Relaxed surfaces of ZrGeNi (F-43m)

Miller indices refer to the conventional cell with roughly a = 5.9 Å. A slab's termination, or an adsorbate's site, needn't be the most stable one. Unless it was free, the lattice is the bulk crystal's, which may come from another functional.

A (111) slab (5 Ge, 5 Ni and 5 Zr atoms), relaxed in r2SCAN with the first 7 atoms held:
15
Lattice="4.1412 0 0 -2.0706 3.5864 0 0 0 30.2156" pbc="T T F"
Ni 0 0 11.727
Zr 0 2.391 12.572
Ge 0 0 14.262
Ni 0 2.391 15.108
Zr 2.071 1.195 15.953
Ge 0 2.391 17.644
Ni 2.071 1.195 18.489
Ge 0 2.391 7.784
Ni 2.071 1.195 8.323
Zr 0 0 9.176
Ge 2.071 1.195 10.895
Zr 0 0 19.339
Ge 2.071 1.195 21.032
Ni 0 0 21.908
Zr 0 2.391 22.652

A (100) slab (10 Ge, 10 Ni and 10 Zr atoms), relaxed in r2SCAN:
30
Lattice="5.8565 0 0 0 5.8565 0 0 0 29.6412" pbc="T T F"
Ni 1.464 4.392 7.774
Ge 0.006 2.934 8.934
Ge 2.922 5.85 8.934
Zr 5.768 0.089 8.996
Zr 3.017 2.839 8.996
Ni 1.464 1.464 10.457
Ni 4.392 4.392 10.456
Ge 5.852 0.004 11.89
Zr 0.001 2.93 11.896
Ge 2.933 2.924 11.89
Zr 2.927 5.855 11.896
Ni 4.392 1.464 13.354
Ni 1.464 4.392 13.353
Zr 0.002 0 14.821
Ge 2.93 0 14.821
Zr 2.926 2.928 14.821
Ge 5.855 2.928 14.821
Ni 1.464 1.464 16.288
Ni 4.392 4.392 16.288
Zr 2.927 0.002 17.745
Zr 0.001 2.927 17.745
Ge 2.933 2.933 17.752
Ge 5.852 5.852 17.752
Ni 4.392 1.464 19.185
Ni 1.464 4.392 19.185
Zr 3.017 3.017 20.646
Zr 5.768 5.767 20.646
Ge 2.922 0.006 20.707
Ge 0.006 2.922 20.707
Ni 1.464 1.464 21.867

A (110) slab (8 Ge, 8 Ni and 8 Zr atoms), relaxed in r2SCAN:
24
Lattice="4.1412 0 0 0 5.8565 0 0 0 29.4941" pbc="T T F"
Zr 0 5.782 7.503
Ni 2.071 1.44 7.614
Ge 0 2.784 7.562
Ge 2.071 0.01 9.546
Zr 2.071 2.955 9.584
Ni 0 4.448 9.559
Zr 0 0.032 11.635
Ni 2.071 1.48 11.646
Ge 0 2.955 11.65
Ge 2.071 0.023 13.711
Zr 2.071 2.953 13.715
Ni 0 4.42 13.71
Zr 0 0.024 15.779
Ni 2.071 1.492 15.784
Ge 0 2.951 15.783
Ge 2.071 0.027 17.844
Ni 0 4.409 17.848
Zr 2.071 2.96 17.859
Zr 0 0.027 19.911
Ni 2.071 1.52 19.935
Ge 0 2.938 19.948
Ni 0 4.368 21.88
Ge 2.071 5.712 21.932
Zr 2.071 2.853 21.992

A (331) slab (10 Ge, 10 Ni and 10 Zr atoms), relaxed in r2SCAN with the first 12 atoms held:
30
Lattice="4.1412 0 0 2.0706 9.0255 0 0 0 27.7639" pbc="T T F"
Ge 4.141 3.8 11.531
Ni 2.071 2.375 11.867
Zr 4.141 0.95 12.202
Ge 2.071 7.125 12.874
Ni 4.141 5.7 13.21
Zr 2.071 4.275 13.546
Ge 2.071 1.425 14.218
Ni 0 0 14.554
Zr 4.141 7.6 14.89
Ge 4.141 4.75 15.561
Ni 2.071 3.325 15.897
Zr 4.141 1.9 16.233
Ge 4.141 2.55 7.773
Ni 2.071 1.36 7.987
Zr 2.071 8.835 8.224
Ge 2.071 6.088 8.883
Ni 4.141 4.744 9.11
Zr 2.071 3.341 9.498
Ge 2.071 0.437 10.195
Ni 2.071 8.072 10.536
Zr 4.141 6.628 10.843
Ge 2.071 8.096 16.939
Ni 4.141 6.694 17.247
Zr 2.071 5.236 17.54
Ge 2.071 2.322 18.259
Ni 4.141 0.927 18.62
Zr 4.141 8.478 18.986
Ge 4.141 5.57 19.553
Ni 2.071 4.222 19.798
Zr 4.141 2.844 20.175

A (311) slab (9 Ge, 9 Ni and 9 Zr atoms), relaxed in r2SCAN with the first 12 atoms held:
27
Lattice="4.1412 0 0 -2.0706 6.8673 0 0 0 30.4507" pbc="T T F"
Zr 2.071 0.624 12.356
Ni 0 4.994 12.797
Ge 0 2.497 13.239
Zr 2.071 4.37 14.122
Ni 2.071 1.873 14.563
Ge 0 6.243 15.005
Zr 0 1.249 15.888
Ni 2.071 5.619 16.329
Ge 2.071 3.122 16.77
Zr 0 4.994 17.653
Ni 0 2.497 18.095
Ge 0 0 18.536
Ni 2.071 0.592 7.671
Ge 0 5.128 8.098
Zr 0 0.042 8.871
Ni 2.071 4.422 9.212
Ge 2.071 1.947 9.69
Zr 0 3.736 10.577
Ni 0 1.245 11.06
Ge 2.071 5.613 11.474
Zr 2.071 1.89 19.389
Ni 0 6.24 19.853
Ge 0 3.8 20.305
Zr 2.071 5.722 21.271
Ni 2.071 3.185 21.604
Ge 2.071 0.652 22.028
Zr 0 2.34 22.688

A (210) slab (10 Ge, 10 Ni and 10 Zr atoms), relaxed in r2SCAN with the first 12 atoms held:
30
Lattice="5.8565 0 0 -2.9282 6.5478 0 0 0 27.4407" pbc="T T F"
Ni -1.464 3.274 11.429
Zr 0 1.31 12.083
Ge 2.928 1.31 12.083
Ni 1.464 5.893 12.738
Ge 0 3.929 13.393
Zr 2.928 3.929 13.393
Ni 1.464 1.964 14.048
Ge 0 0 14.703
Zr 2.928 0 14.703
Ni -1.464 4.583 15.357
Zr 0 2.619 16.012
Ge 2.928 2.619 16.012
Ni 4.44 1.897 7.659
Ge 0.078 6.54 8.117
Zr 0.105 0.029 8.205
Ni 1.488 4.622 8.87
Ge 0.058 2.662 9.414
Zr 2.95 2.581 9.496
Ni 1.45 0.644 10.145
Zr 0.02 5.227 10.759
Ge 2.954 5.218 10.754
Ni 4.38 0.662 16.676
Zr 2.953 5.248 17.325
Ge 0.031 5.262 17.363
Ni 1.448 3.276 17.935
Ge 0.075 1.261 18.636
Zr 3.027 1.398 18.662
Ni -1.46 5.838 19.214
Zr -0.132 3.703 19.8
Ge 2.908 3.907 19.903

A (211) slab (10 Ge, 10 Ni and 10 Zr atoms), relaxed in r2SCAN with the first 9 atoms held:
30
Lattice="4.1412 0 0 0 10.1437 0 0 0 26.9545" pbc="T T F"
Ni 0 0.845 12.282
Zr 0 3.381 12.282
Ge 0 8.453 12.282
Zr 2.071 0 13.477
Ge 2.071 5.072 13.477
Ni 2.071 7.608 13.477
Ge 0 1.691 14.673
Ni 0 4.227 14.673
Zr 0 6.762 14.673
Ge 0 1.912 7.859
Ni 2.071 1.001 8.727
Zr 2.071 3.578 8.663
Ge 2.071 8.605 8.956
Ni 0 7.654 9.83
Zr 0 0.028 9.892
Ge 0 5.114 9.909
Ge 2.071 1.735 11.08
Ni 2.071 4.208 11.089
Zr 2.071 6.738 11.073
Ni 2.071 0.844 15.869
Zr 2.071 3.38 15.868
Ge 2.071 8.462 15.87
Ge 0 5.122 17.047
Zr 0 0.018 17.063
Ni 0 7.619 17.084
Zr 2.071 6.829 18.226
Ge 2.071 1.7 18.33
Ni 2.071 4.319 18.253
Ni 0 1.031 19.336
Zr 0 3.455 19.311
